Computed properties of AgIn3Ga2S4Se4 (P-4)

This crystal was built from AgIn5S4Se4 (P-42m; itself a constructed crystal) by replacing 40% of the In by Ga in an ordered pattern.

How was it computed?
We optimised the atoms and lattice with plane-wave HSE06 in our DFT code, keeping the symmetry. For comparison we relaxed it with r2SCAN (our DFT code), the machine-learned potential PET-OMat-S and PBEsol (our DFT code).

Computing times, on virtual CPUs of a shared AMD EPYC server
Method | k-points | One run
HSE06 (our DFT code) | 3×3×2 | 85 s on 2 CPUs
PBEsol (our DFT code) | 4×4×2 | 40 s on 1 CPU
r2SCAN (our DFT code) | 4×4×2 | 71 s on 1 CPU
DD-PBE0 (our DFT code) | 3×3×1 | 78 s on 1 CPU
PET-OMat-S | n/a | under 1 s on 1 CPU
One run is the wall time to compute the 14-atom cell from scratch, at fixed geometry with those k-points, plus any analysis of its bands, orbitals and charges, which differs between methods. One run of DD-PBE0 (our DFT code) leaves out the run for its permittivity. Semilocal runs correct the energies, forces and stresses of HSE06 (our DFT code) for a coarse k-mesh, and a single run's time leaves them out.

The formation energy's elemental references include the S8 molecule. The HSE06 k-mesh is coarse, which can put its gap about 0.05 eV off.

What does the calculation predict?
Property | HSE06 | r2SCAN | PET-OMat-S | PBEsol
Band gap (eV) | 1.27 | 0.73 | n/a | 0.28
Formation energy (eV/atom) | −0.652 | −0.685 | −0.535 | −0.521
Volume per atom (Å³) | 26.14 | 25.79 | 26.73 | 24.79
Bulk modulus (GPa) | n/a | n/a | 30 | 34
Harmonic-mean electron mass (m_e) | n/a | 0.183 | n/a | n/a
Harmonic-mean hole mass (m_e) | n/a | 0.91 | n/a | n/a

In HSE06 the gap is indirect. Local-orbital BLYP in the program SIESTA disagrees on the volume per atom, giving 29.07 Å³.

What is known of its stability?
At 0 K, HSE06 finds no imaginary vibration at the zone centre.

Where are the atoms?
data_AgIn3Ga2S4Se4
_symmetry_space_group_name_H-M 'P-4'
_symmetry_Int_Tables_number 81
_cell_length_a 5.577
_cell_length_b 5.577
_cell_length_c 11.768
_cell_angle_alpha 90
_cell_angle_beta 90
_cell_angle_gamma 90
loop_
_atom_site_label
_atom_site_fract_x
_atom_site_fract_y
_atom_site_fract_z
S1 0.2493 0.2227 0.6143
Se1 0.2524 0.2854 0.1364
Ag1 0 0 0
In1 0.5 0.5 0.5
Ga1 0 0.5 0.2633
In2 0.5 0 0.2573

Ga has 2 S at 2.36 and 2 Se at 2.38 Å; Ag has 4 Se at 2.66 Å.